Relaxed structures: LiAg3I4

In LiAg3I4, one Li atom in 4 was replaced by Zn, Pd or Cd. All runs used one cell of 32 atoms, in which the atoms and the lattice relaxed.

LiAg3I4 (P-43m), relaxed in PBEsol (VASP):
{"group": "P-43m", "cell": {"a": 6.42}, "sites": [["Ag", "3d", 0, 0, 0.5], ["I", "4e", 0.253, 0.253, 0.253], ["Li", "1b", 0.5, 0.5, 0.5]]}

Zn substituting for Li in LiAg3I4 (P-43m), 1 in 4, spin-polarized, relaxed in PBEsol (VASP):
{"group": "I-43m", "cell": {"a": 12.88}, "sites": [["Ag", "24g", 0.0001, 0.2518, 0.7482], ["I", "8c", 0.1268, 0.1268, 0.8732], ["I", "24g", 0.1227, 0.1227, 0.3755], ["Li", "6b", 0, 0, 0.5], ["Zn", "2a", 0, 0, 0]]}

Pd substituting for Li in LiAg3I4 (P-43m), 1 in 4, spin-polarized, relaxed in PBEsol (VASP):
{"group": "I-43m", "cell": {"a": 12.806}, "sites": [["Ag", "24g", 0.0028, 0.2492, 0.7508], ["I", "8c", 0.1208, 0.1208, 0.8792], ["I", "24g", 0.1235, 0.1235, 0.3753], ["Li", "6b", 0, 0, 0.5], ["Pd", "2a", 0, 0, 0]]}

Cd substituting for Li in LiAg3I4 (P-43m), 1 in 4, spin-polarized, relaxed in PBEsol (VASP):
{"group": "I-43m", "cell": {"a": 12.927}, "sites": [["Ag", "24g", 0.0012, 0.2538, 0.2538], ["Cd", "2a", 0, 0, 0], ["I", "8c", 0.1343, 0.1343, 0.8657], ["I", "24g", 0.1219, 0.1219, 0.3752], ["Li", "6b", 0, 0, 0.5]]}
